Relaxed crystal structures

La4PdIn12 (Im-3m), relaxed in r2SCAN:
{"group": "Im-3m", "cell": {"a": 9.597}, "sites": [["La", "8c", 0.25, 0.25, 0.25], ["Pd", "2a", 0, 0, 0], ["In", "12d", 0.25, 0, 0.5], ["In", "12e", 0.285, 0, 0]]}

La3In4Ge (I4/mcm), relaxed in r2SCAN:
{"group": "I4/mcm", "cell": {"a": 8.683, "c": 12.168}, "sites": [["La", "4a", 0, 0, 0.25], ["La", "8h", 0.166, 0.666, 0], ["In", "16l", 0.1423, 0.6423, 0.3149], ["Ge", "4c", 0, 0, 0]]}

La11Ni4In9 (Cmmm), relaxed in r2SCAN:
{"group": "Cmmm", "cell": {"a": 15.075, "b": 22.534, "c": 3.848}, "sites": [["La", "2a", 0, 0, 0], ["La", "4g", 0.3139, 0, 0], ["La", "4i", 0, 0.161, 0], ["La", "4i", 0, 0.3747, 0], ["La", "8p", 0.2476, 0.17, 0], ["Ni", "8q", 0.1569, 0.3977, 0.5], ["In", "2c", 0.5, 0, 0.5], ["In", "8q", 0.1002, 0.2655, 0.5], ["In", "8q", 0.1527, 0.0686, 0.5]]}

La2PdGa12 (P4/nbm), relaxed in r2SCAN:
{"group": "P4/nbm", "origin": 2, "cell": {"a": 6.149, "c": 15.528}, "sites": [["La", "4h", 0.75, 0.25, 0.2455], ["Pd", "2c", 0.75, 0.25, 0], ["Ga", "4g", 0.25, 0.25, 0.1815], ["Ga", "4g", 0.25, 0.25, 0.3401], ["Ga", "8m", 0.0002, 0.9998, 0.087], ["Ga", "8m", 0.0575, 0.9425, 0.5733]]}
